Relaxed structures: amorphous Mg0.8Zr0.2O1.2 on GaN

The learned potential PET-MAD made the insulator by melting and quenching. DFT then relaxed each cell, the stacks only partly.

A periodic stack with two interfaces, and hydrogen caps where the channel is cut (Ga120H18Mg48N120O81Zr12), relaxed in r2SCAN:
399
Lattice="9.5674 5.5237 0 -9.5674 5.5237 0 0 0 46.2462" pbc="T T T"
Ga 4.781 2.759 0.031
Ga -9.559 5.52 0.004
Ga -6.382 5.527 0.005
Ga -0.005 5.528 0.02
Ga 3.205 5.525 0.01
Ga 6.381 5.526 0.005
Ga -1.598 8.277 0.009
Ga 1.605 8.297 0.04
N -3.186 1.839 0.636
N 0.009 1.84 0.626
N 3.182 1.849 0.638
N -4.79 4.607 0.645
N -1.592 4.612 0.65
N 1.601 4.601 0.622
N 4.79 4.604 0.644
N -3.189 7.366 0.646
N 0.001 7.372 0.644
N 3.195 7.362 0.646
N -1.59 10.126 0.627
N -7.974 4.611 0.655
Ga -3.189 1.843 2.584
Ga 0.001 1.843 2.582
Ga 3.187 1.842 2.59
Ga -7.972 4.606 2.599
Ga -4.784 4.604 2.587
Ga -1.596 4.604 2.591
Ga 1.596 4.602 2.584
Ga 4.785 4.605 2.595
Ga 7.974 4.604 2.587
Ga -3.189 7.363 2.592
Ga -0.001 7.366 2.595
Ga 3.193 7.366 2.592
N 0 0 3.237
N -4.784 2.762 3.237
N -1.595 2.762 3.237
N 1.595 2.762 3.237
N 4.784 2.762 3.237
N -6.378 5.524 3.237
N -3.189 5.524 3.237
N 0 5.524 3.237
N 3.189 5.524 3.237
N 6.378 5.524 3.237
N -1.595 8.286 3.237
N 1.595 8.286 3.237
Ga 0 0 5.194
Ga -4.784 2.762 5.194
Ga -1.595 2.762 5.194
Ga 1.595 2.762 5.194
Ga 4.784 2.762 5.194
Ga -6.378 5.524 5.194
Ga -3.189 5.524 5.194
Ga 0 5.524 5.194
Ga 3.189 5.524 5.194
Ga 6.378 5.524 5.194
Ga -1.595 8.286 5.194
Ga 1.595 8.286 5.194
N -3.189 1.841 5.835
N 0 1.841 5.835
N 3.189 1.841 5.835
N -7.973 4.603 5.835
N -4.784 4.603 5.835
N -1.595 4.603 5.835
N 1.595 4.603 5.835
N 4.784 4.603 5.835
N 7.973 4.603 5.835
N -3.189 7.365 5.835
N 0 7.365 5.835
N 3.189 7.365 5.835
Ga -3.189 1.841 7.791
Ga 0 1.841 7.791
Ga 3.189 1.841 7.791
Ga -7.973 4.603 7.791
Ga -4.784 4.603 7.791
Ga -1.595 4.603 7.791
Ga 1.595 4.603 7.791
Ga 4.784 4.603 7.791
Ga 7.973 4.603 7.791
Ga -3.189 7.365 7.791
Ga 0 7.365 7.791
Ga 3.189 7.365 7.791
N 0 0 8.432
N -4.784 2.762 8.432
N -1.595 2.762 8.432
N 1.595 2.762 8.432
N 4.784 2.762 8.432
N -6.378 5.524 8.432
N -3.189 5.524 8.432
N 0 5.524 8.432
N 3.189 5.524 8.432
N 6.378 5.524 8.432
N -1.595 8.286 8.432
N 1.595 8.286 8.432
Ga 0 0 10.389
Ga -4.784 2.762 10.389
Ga -1.595 2.762 10.389
Ga 1.595 2.762 10.389
Ga 4.784 2.762 10.389
Ga -6.378 5.524 10.389
Ga -3.189 5.524 10.389
Ga 0 5.524 10.389
Ga 3.189 5.524 10.389
Ga 6.378 5.524 10.389
Ga -1.595 8.286 10.389
Ga 1.595 8.286 10.389
N -3.189 1.841 11.029
N 0 1.841 11.029
N 3.189 1.841 11.029
N -7.973 4.603 11.029
N -4.784 4.603 11.029
N -1.595 4.603 11.029
N 1.595 4.603 11.029
N 4.784 4.603 11.029
N 7.973 4.603 11.029
N -3.189 7.365 11.029
N 0 7.365 11.029
N 3.189 7.365 11.029
H -3.189 1.841 12.049
H 0 1.841 12.049
H 3.189 1.841 12.049
H -7.973 4.603 12.049
H -1.595 4.603 12.049
H 4.784 4.603 12.049
H -3.189 7.365 12.049
H 0 7.365 12.049
H 3.189 7.365 12.049
H -3.189 1.841 16.009
H 0 1.841 16.009
H 3.189 1.841 16.009
H -7.973 4.603 16.009
H -1.595 4.603 16.009
H 4.784 4.603 16.009
H -3.189 7.365 16.009
H 0 7.365 16.009
H 3.189 7.365 16.009
N -3.189 1.841 17.029
N 0 1.841 17.029
N 3.189 1.841 17.029
N -7.973 4.603 17.029
N -4.784 4.603 17.029
N -1.595 4.603 17.029
N 1.595 4.603 17.029
N 4.784 4.603 17.029
N 7.973 4.603 17.029
N -3.189 7.365 17.029
N 0 7.365 17.029
N 3.189 7.365 17.029
Ga 0 0 17.669
Ga -4.784 2.762 17.669
Ga -1.595 2.762 17.669
Ga 1.595 2.762 17.669
Ga 4.784 2.762 17.669
Ga -6.378 5.524 17.669
Ga -3.189 5.524 17.669
Ga 0 5.524 17.669
Ga 3.189 5.524 17.669
Ga 6.378 5.524 17.669
Ga -1.595 8.286 17.669
Ga 1.595 8.286 17.669
N 0 0 19.626
N -4.784 2.762 19.626
N -1.595 2.762 19.626
N 1.595 2.762 19.626
N 4.784 2.762 19.626
N -6.378 5.524 19.626
N -3.189 5.524 19.626
N 0 5.524 19.626
N 3.189 5.524 19.626
N 6.378 5.524 19.626
N -1.595 8.286 19.626
N 1.595 8.286 19.626
Ga -3.189 1.841 20.266
Ga 0 1.841 20.266
Ga 3.189 1.841 20.266
Ga -7.973 4.603 20.266
Ga -4.784 4.603 20.266
Ga -1.595 4.603 20.266
Ga 1.595 4.603 20.266
Ga 4.784 4.603 20.266
Ga 7.973 4.603 20.266
Ga -3.189 7.365 20.266
Ga 0 7.365 20.266
Ga 3.189 7.365 20.266
N -3.189 1.841 22.223
N 0 1.841 22.223
N 3.189 1.841 22.223
N -7.973 4.603 22.223
N -4.784 4.603 22.223
N -1.595 4.603 22.223
N 1.595 4.603 22.223
N 4.784 4.603 22.223
N 7.973 4.603 22.223
N -3.189 7.365 22.223
N 0 7.365 22.223
N 3.189 7.365 22.223
Ga 0 0 22.863
Ga -4.784 2.762 22.863
Ga -1.595 2.762 22.863
Ga 1.595 2.762 22.863
Ga 4.784 2.762 22.863
Ga -6.378 5.524 22.863
Ga -3.189 5.524 22.863
Ga 0 5.524 22.863
Ga 3.189 5.524 22.863
Ga 6.378 5.524 22.863
Ga -1.595 8.286 22.863
Ga 1.595 8.286 22.863
N 0 0 24.82
N -4.784 2.762 24.82
N -1.595 2.762 24.82
N 1.595 2.762 24.82
N 4.784 2.762 24.82
N -6.378 5.524 24.82
N -3.189 5.524 24.82
N 0 5.524 24.82
N 3.189 5.524 24.82
N 6.378 5.524 24.82
N -1.595 8.286 24.82
N 1.595 8.286 24.82
Ga 0 1.843 25.476
Ga 3.186 1.842 25.472
Ga -7.974 4.604 25.469
Ga -4.786 4.6 25.465
Ga -1.593 4.599 25.462
Ga 1.593 4.6 25.479
Ga 4.785 4.607 25.473
Ga 7.969 4.609 25.474
Ga -3.192 7.367 25.458
Ga 0.002 7.363 25.457
Ga 3.192 7.364 25.462
Ga 6.378 7.363 25.473
N -0.001 1.833 27.433
N -4.793 4.601 27.412
N -1.6 4.593 27.399
N 1.58 4.58 27.431
N 4.774 4.597 27.424
N 7.961 4.607 27.429
N -6.389 7.357 27.436
N -3.201 7.373 27.414
N 0.003 7.361 27.402
N 3.191 7.357 27.4
N 6.374 7.352 27.409
N 1.587 10.125 27.426
Ga 4.765 2.766 28.03
Ga -3.188 5.514 28.003
Ga -1.586 8.283 28.015
Ga 1.606 8.268 28.016
Ga -1.61 2.75 28.068
Ga 1.581 2.744 28.088
Ga -6.379 5.513 28.06
Ga -0.018 5.518 28.059
Ga 3.175 5.519 28.06
Ga 6.359 5.527 28.105
Ga 9.552 5.522 28.054
Ga 4.789 8.272 28.061
O -1.62 2.748 29.893
O -4.79 2.767 29.891
O -6.409 5.489 29.932
O -0.056 5.542 29.892
O 3.128 5.532 29.888
O 6.326 5.519 29.938
O -3.187 5.559 29.858
O -1.586 8.228 29.875
O -4.823 8.254 29.941
O 1.629 8.269 29.893
O 0.011 11.008 29.933
O 1.62 2.701 29.978
Mg -1.69 4.499 30.828
Mg -4.736 4.553 30.822
Mg 1.537 4.645 30.797
Mg 0.029 7.314 30.848
Mg 3.27 7.335 30.796
Mg -3.139 1.839 30.959
Mg 4.762 4.805 31.002
Mg 7.882 4.75 31.015
Zr -3.163 7.412 30.974
Zr 1.493 10.076 31.023
Mg -0.179 1.93 31.087
Zr 3.143 2.028 31.283
O -0.059 3.83 32.007
O -1.589 0.926 32.058
O -3.377 3.792 32.096
O 3.18 3.854 32.073
O -7.761 6.273 32.133
O -4.781 6.402 32.058
O 4.522 6.498 32.141
O 0.098 9.006 32.11
O -2.998 9.069 32.051
O -1.695 6.412 32.205
O 1.419 6.372 32.267
O 3.05 9.163 32.268
Mg 4.965 8.126 33.244
Mg 3.066 5.54 33.28
Zr -0.082 5.228 33.368
Mg -3.241 5.411 33.399
Mg 1.576 8.18 33.398
Mg -6.372 5.36 33.48
Mg -1.734 8.375 33.461
Mg 7.873 6.43 33.983
O -4.719 4.746 34.645
O -6.501 6.984 34.618
O 0.024 7.409 34.606
O 6.261 7.416 34.564
O -1.657 4.821 34.686
O 1.29 4.752 34.697
O -2.996 7.324 34.717
O 3.21 6.924 34.778
O 1.735 9.849 34.798
O -1.586 9.89 34.812
O -0.278 1.648 35.243
Mg -4.75 6.746 35.462
Mg -3.063 3.507 35.656
Mg -1.477 6.53 35.744
Mg 1.544 6.439 35.787
Zr 1.587 1.136 35.883
Mg 4.993 6.722 35.855
Zr 0.031 9.282 35.866
Mg -6.121 3.95 35.962
Mg 0.021 3.705 36.143
Mg -3.054 9.084 36.154
O -4.718 2.918 36.796
O 6.219 5.485 36.905
O 0.01 5.657 36.984
Mg -1.479 1.121 37.051
O -1.698 3.135 37.06
O -6.585 5.559 37.081
O -4.37 7.783 37.114
O -1.455 8.108 37.122
O 1.365 8.11 37.093
O 0.169 10.838 37.132
O 1.597 2.621 37.219
Mg -6.028 7.414 38.163
Mg -7.909 4.711 38.421
Zr 0.054 7.095 38.402
Mg -3.121 7.469 38.607
Mg -4.877 2.937 38.66
Mg -1.749 4.174 38.667
Mg 5.85 5.515 38.826
Mg 1.361 2.796 39.269
O -1.695 6.183 39.32
O 7.751 6.228 39.46
O -7.555 6.417 39.525
O 0.234 9.042 39.55
O 3.231 3.563 39.554
O 4.53 6.687 39.622
O -6.434 3.776 39.705
O -3.102 9.212 39.657
O -3.315 3.618 39.82
O -0.309 3.568 39.825
O 1.324 6.399 39.809
O -4.648 6.597 39.802
Mg 3.074 5.441 40.256
Zr -1.382 10.018 40.255
Zr -6.208 5.554 40.722
Mg -1.675 2.418 40.806
Mg 4.676 2.887 40.765
Mg 1.683 8.27 40.839
Mg -0.022 5.219 40.89
Mg -3.118 5.452 40.892
Mg 4.927 8.105 41.115
O -4.775 4.626 42.102
O -7.765 4.669 42.107
O -1.581 4.773 42.147
O -0.138 1.813 42.248
O -3.16 1.926 42.244
O 4.729 4.382 42.162
O 1.555 4.738 42.184
O -6.345 7.196 42.171
O -3.286 7.35 42.217
O 3.197 7.438 42.171
O 0.236 7.466 42.206
O -1.563 10.074 42.24
Zr 1.455 0.964 43.152
Zr -3.259 9.126 43.224
Mg -0.103 3.702 43.345
Mg 3.138 3.69 43.294
Zr 1.636 6.464 43.29
Mg -1.684 1 43.387
Mg -3.15 3.692 43.435
Mg -1.65 6.404 43.382
Mg 4.862 6.491 43.395
Mg -0.007 9.151 43.403
Mg -6.314 3.724 43.451
Mg -4.78 6.383 43.45
O 1.591 2.746 44.333
O -4.782 2.775 44.393
O -1.582 2.794 44.413
O 4.778 2.761 44.413
O -3.203 5.52 44.404
O 3.233 5.529 44.381
O 6.371 5.459 44.375
O -6.439 5.556 44.401
O 0.035 5.571 44.401
O -1.623 8.265 44.38
O 1.62 8.316 44.427
O 0.031 11.016 44.37
Ga -4.779 2.769 46.23
Ga -1.592 2.773 46.24
Ga 1.595 2.762 46.223
Ga -3.192 5.519 46.239

A periodic stack with two interfaces, and hydrogen caps where the channel is cut (Ga120H18Mg48N120O81Zr12), relaxed in r2SCAN:
399
Lattice="9.5674 5.5237 0 -9.5674 5.5237 0 0 0 46.2286" pbc="T T T"
Ga -0.008 0.01 -0.001
Ga -4.783 2.764 0.017
Ga -1.601 2.779 -0.001
Ga 1.591 2.761 -0.003
Ga -6.37 5.517 0.013
Ga 3.183 5.507 0.039
Ga 6.367 5.533 0.018
Ga 1.593 8.291 0.025
Ga -4.765 8.285 0.058
N -0.002 1.843 0.63
N -7.974 4.614 0.626
N -4.778 4.609 0.63
N 1.592 4.597 0.643
N 7.976 4.617 0.637
N -6.378 7.357 0.634
N 0.004 7.375 0.632
N 3.185 7.361 0.637
N -3.195 1.853 0.651
N -1.586 4.613 0.652
N 4.776 4.605 0.662
N -3.17 7.372 0.651
Ga -3.188 1.844 2.593
Ga -0.002 1.842 2.585
Ga 3.188 1.841 2.592
Ga -7.975 4.606 2.591
Ga -4.78 4.606 2.589
Ga -1.593 4.605 2.589
Ga 1.591 4.603 2.592
Ga 4.784 4.605 2.606
Ga 7.974 4.603 2.587
Ga -3.182 7.365 2.594
Ga -0.003 7.365 2.584
Ga 3.189 7.365 2.596
N 0 0 3.237
N -4.784 2.762 3.237
N -1.595 2.762 3.237
N 1.595 2.762 3.237
N 4.784 2.762 3.237
N -6.378 5.524 3.237
N -3.189 5.524 3.237
N 0 5.524 3.237
N 3.189 5.524 3.237
N 6.378 5.524 3.237
N -1.595 8.286 3.237
N 1.595 8.286 3.237
Ga 0 0 5.194
Ga -4.784 2.762 5.194
Ga -1.595 2.762 5.194
Ga 1.595 2.762 5.194
Ga 4.784 2.762 5.194
Ga -6.378 5.524 5.194
Ga -3.189 5.524 5.194
Ga 0 5.524 5.194
Ga 3.189 5.524 5.194
Ga 6.378 5.524 5.194
Ga -1.595 8.286 5.194
Ga 1.595 8.286 5.194
N -3.189 1.841 5.835
N 0 1.841 5.835
N 3.189 1.841 5.835
N -7.973 4.603 5.835
N -4.784 4.603 5.835
N -1.595 4.603 5.835
N 1.595 4.603 5.835
N 4.784 4.603 5.835
N 7.973 4.603 5.835
N -3.189 7.365 5.835
N 0 7.365 5.835
N 3.189 7.365 5.835
Ga -3.189 1.841 7.792
Ga 0 1.841 7.792
Ga 3.189 1.841 7.792
Ga -7.973 4.603 7.792
Ga -4.784 4.603 7.792
Ga -1.595 4.603 7.792
Ga 1.595 4.603 7.792
Ga 4.784 4.603 7.792
Ga 7.973 4.603 7.792
Ga -3.189 7.365 7.792
Ga 0 7.365 7.792
Ga 3.189 7.365 7.792
N 0 0 8.432
N -4.784 2.762 8.432
N -1.595 2.762 8.432
N 1.595 2.762 8.432
N 4.784 2.762 8.432
N -6.378 5.524 8.432
N -3.189 5.524 8.432
N 0 5.524 8.432
N 3.189 5.524 8.432
N 6.378 5.524 8.432
N -1.595 8.286 8.432
N 1.595 8.286 8.432
Ga 0 0 10.389
Ga -4.784 2.762 10.389
Ga -1.595 2.762 10.389
Ga 1.595 2.762 10.389
Ga 4.784 2.762 10.389
Ga -6.378 5.524 10.389
Ga -3.189 5.524 10.389
Ga 0 5.524 10.389
Ga 3.189 5.524 10.389
Ga 6.378 5.524 10.389
Ga -1.595 8.286 10.389
Ga 1.595 8.286 10.389
N -3.189 1.841 11.029
N 0 1.841 11.029
N 3.189 1.841 11.029
N -7.973 4.603 11.029
N -4.784 4.603 11.029
N -1.595 4.603 11.029
N 1.595 4.603 11.029
N 4.784 4.603 11.029
N 7.973 4.603 11.029
N -3.189 7.365 11.029
N 0 7.365 11.029
N 3.189 7.365 11.029
H -3.189 1.841 12.049
H 0 1.841 12.049
H 3.189 1.841 12.049
H -7.973 4.603 12.049
H -1.595 4.603 12.049
H 4.784 4.603 12.049
H -3.189 7.365 12.049
H 0 7.365 12.049
H 3.189 7.365 12.049
H -3.189 1.841 16.009
H 0 1.841 16.009
H 3.189 1.841 16.009
H -7.973 4.603 16.009
H -1.595 4.603 16.009
H 4.784 4.603 16.009
H -3.189 7.365 16.009
H 0 7.365 16.009
H 3.189 7.365 16.009
N -3.189 1.841 17.029
N 0 1.841 17.029
N 3.189 1.841 17.029
N -7.973 4.603 17.029
N -4.784 4.603 17.029
N -1.595 4.603 17.029
N 1.595 4.603 17.029
N 4.784 4.603 17.029
N 7.973 4.603 17.029
N -3.189 7.365 17.029
N 0 7.365 17.029
N 3.189 7.365 17.029
Ga 0 0 17.669
Ga -4.784 2.762 17.669
Ga -1.595 2.762 17.669
Ga 1.595 2.762 17.669
Ga 4.784 2.762 17.669
Ga -6.378 5.524 17.669
Ga -3.189 5.524 17.669
Ga 0 5.524 17.669
Ga 3.189 5.524 17.669
Ga 6.378 5.524 17.669
Ga -1.595 8.286 17.669
Ga 1.595 8.286 17.669
N 0 0 19.626
N -4.784 2.762 19.626
N -1.595 2.762 19.626
N 1.595 2.762 19.626
N 4.784 2.762 19.626
N -6.378 5.524 19.626
N -3.189 5.524 19.626
N 0 5.524 19.626
N 3.189 5.524 19.626
N 6.378 5.524 19.626
N -1.595 8.286 19.626
N 1.595 8.286 19.626
Ga -3.189 1.841 20.266
Ga 0 1.841 20.266
Ga 3.189 1.841 20.266
Ga -7.973 4.603 20.266
Ga -4.784 4.603 20.266
Ga -1.595 4.603 20.266
Ga 1.595 4.603 20.266
Ga 4.784 4.603 20.266
Ga 7.973 4.603 20.266
Ga -3.189 7.365 20.266
Ga 0 7.365 20.266
Ga 3.189 7.365 20.266
N -3.189 1.841 22.223
N 0 1.841 22.223
N 3.189 1.841 22.223
N -7.973 4.603 22.223
N -4.784 4.603 22.223
N -1.595 4.603 22.223
N 1.595 4.603 22.223
N 4.784 4.603 22.223
N 7.973 4.603 22.223
N -3.189 7.365 22.223
N 0 7.365 22.223
N 3.189 7.365 22.223
Ga 0 0 22.863
Ga -4.784 2.762 22.863
Ga -1.595 2.762 22.863
Ga 1.595 2.762 22.863
Ga 4.784 2.762 22.863
Ga -6.378 5.524 22.863
Ga -3.189 5.524 22.863
Ga 0 5.524 22.863
Ga 3.189 5.524 22.863
Ga 6.378 5.524 22.863
Ga -1.595 8.286 22.863
Ga 1.595 8.286 22.863
N 0 0 24.82
N -4.784 2.762 24.82
N -1.595 2.762 24.82
N 1.595 2.762 24.82
N 4.784 2.762 24.82
N -6.378 5.524 24.82
N -3.189 5.524 24.82
N 0 5.524 24.82
N 3.189 5.524 24.82
N 6.378 5.524 24.82
N -1.595 8.286 24.82
N 1.595 8.286 24.82
Ga -3.183 1.845 25.466
Ga 0.002 1.844 25.472
Ga 3.188 1.842 25.475
Ga -4.78 4.601 25.455
Ga -1.597 4.602 25.471
Ga 1.595 4.603 25.478
Ga 4.786 4.602 25.479
Ga -3.191 7.366 25.471
Ga -0.004 7.367 25.472
Ga 3.188 7.362 25.467
Ga -1.593 10.125 25.466
Ga 1.592 10.124 25.464
N 0.015 1.842 27.425
N -3.166 1.851 27.411
N -4.777 4.579 27.385
N -1.597 4.599 27.414
N 1.6 4.6 27.438
N 4.798 4.6 27.438
N 3.187 7.346 27.419
N -6.386 7.352 27.429
N -3.203 7.362 27.413
N -0.015 7.367 27.419
N -1.585 10.123 27.405
N 1.588 10.106 27.411
Ga -6.367 5.483 28.02
Ga 6.411 5.54 28.046
Ga 1.585 8.265 28.044
Ga 4.792 8.269 28.023
Ga 0.002 11.041 28.037
Ga -1.572 2.767 28.071
Ga 1.6 2.76 28.081
Ga -3.202 5.518 28.05
Ga -0.015 5.527 28.054
Ga 3.2 5.51 28.066
Ga -4.79 8.269 28.074
Ga -1.618 8.285 28.07
O -6.336 5.391 29.847
O 0.006 0.013 29.897
O -1.483 2.773 29.937
O 4.708 2.751 29.936
O -3.248 5.504 29.881
O -0.042 5.527 29.891
O 6.465 5.591 29.886
O 1.603 8.204 29.912
O 4.781 8.198 29.878
O -1.69 8.307 29.908
O 1.627 2.782 29.972
O 3.231 5.473 29.957
Mg 4.961 4.632 30.654
Mg -6.352 7.146 30.697
Mg -4.74 4.532 30.832
Mg -1.67 4.65 30.825
Mg 1.464 4.676 30.79
Mg -3.133 1.906 30.903
Mg -3.188 7.324 30.896
Mg -0.194 7.348 30.898
Mg -1.602 10.097 30.877
Mg 1.604 10.072 30.863
Zr 3.171 7.408 31.109
Zr 0.035 1.734 31.188
O -7.849 6.345 31.938
O -6.267 3.703 32.039
O -1.578 6.283 32.045
O -0.016 9.171 31.955
O -1.651 0.985 32.103
O -3.223 3.675 32.142
O 6.049 3.804 32.14
O 1.749 6.266 32.116
O -4.668 6.558 32.25
O 4.787 6.596 32.201
O 0.147 3.496 32.298
Mg -3.053 5.408 33.197
Mg -6.488 5.599 33.3
Mg 6.393 5.638 33.359
Mg -0.044 5.654 33.427
Mg -4.549 2.801 33.501
Zr 4.88 2.82 33.595
Mg -1.505 2.846 33.774
Mg 3.062 5.851 33.762
Zr 0.002 9.211 33.914
Mg 1.324 2.943 33.976
O 3.095 2.073 34.062
O -1.639 4.737 34.414
O 4.773 4.732 34.423
O -4.926 4.643 34.547
O 7.937 4.688 34.521
O 1.551 4.829 34.457
O -7.837 4.533 34.557
O -0.31 7.41 34.6
O -3.058 1.837 34.697
O 3.515 7.514 34.669
O 0.013 1.811 34.865
O -3.553 7.527 34.983
Mg -1.527 0.883 35.79
Mg -1.471 6.138 35.779
Mg -2.683 9.161 35.761
Zr 3.193 9.164 35.774
Mg -4.567 6.065 35.907
Mg 4.886 6.111 36.109
Mg 1.354 1.2 36.367
Mg 1.565 4.963 36.368
Mg -3.139 3.412 36.556
O -6.313 5.722 36.844
O -3.065 5.419 36.935
O 6.459 5.128 36.95
O 4.603 8.204 37.022
O 1.741 8.416 37.129
O 1.447 3.097 37.212
O -0.247 5.472 37.24
O -1.726 8.143 37.223
O -1.604 2.414 37.312
O 3.24 5.491 37.276
O -0.039 10.93 37.327
Zr -0.012 8.971 37.865
Mg 3.137 7.258 38.017
Zr -0.195 3.665 38.269
Mg -1.987 6.261 38.383
Mg 6.428 3.779 38.477
Mg -1.349 0.87 38.575
Mg 3.039 4.082 38.745
Mg -5.779 6.056 38.71
O 3.249 2.165 39.588
O 7.758 4.708 39.644
O 0.021 7.963 39.596
O -0.259 2.079 39.706
O 1.293 4.356 39.705
O 4.964 4.463 39.701
O -3.058 7.481 39.703
O -1.548 4.772 39.761
O -4.693 4.865 39.797
O 3.145 7.817 39.83
O -3.235 1.886 39.93
Mg 1.49 2.506 40.572
Zr -4.771 3.097 40.557
Mg -4.748 8.229 40.712
Zr 6.293 5.559 40.839
Mg 1.508 8.026 40.834
Mg -1.537 8.377 40.838
Mg -1.631 2.846 40.942
Mg 0.027 5.32 40.917
Mg -3.104 5.714 40.871
O -3.312 3.788 42.078
O 6.434 3.833 42.134
O -1.543 6.541 42.083
O 0.153 9.1 42.129
O 1.641 0.988 42.212
O 3.283 3.584 42.249
O -0.102 3.691 42.195
O 1.52 6.505 42.189
O 4.812 6.538 42.193
O 7.743 6.515 42.21
O -4.63 6.642 42.206
O 3.15 9.095 42.18
Zr -8.061 4.66 43.118
Zr 3.183 7.228 43.249
Zr -6.269 7.407 43.226
Mg -0.124 1.917 43.321
Mg 1.512 4.528 43.324
Mg -4.653 4.633 43.413
Mg -1.562 4.633 43.441
Mg 4.822 4.553 43.431
Mg 7.863 4.696 43.433
Mg -0.092 7.317 43.382
Mg -3.069 7.379 43.397
Mg -3.174 1.862 43.478
O -9.548 5.516 44.333
O -6.37 5.482 44.34
O 1.624 2.729 44.372
O -1.633 2.796 44.396
O 0.029 5.534 44.379
O 3.175 5.501 44.377
O 6.305 5.542 44.42
O -3.148 5.551 44.383
O -4.749 8.282 44.433
O 1.648 8.329 44.371
O 4.723 8.278 44.377
O -1.566 8.357 44.362
Ga -3.167 5.535 46.221
Ga 0.002 5.527 46.211
Ga -1.589 8.302 46.203
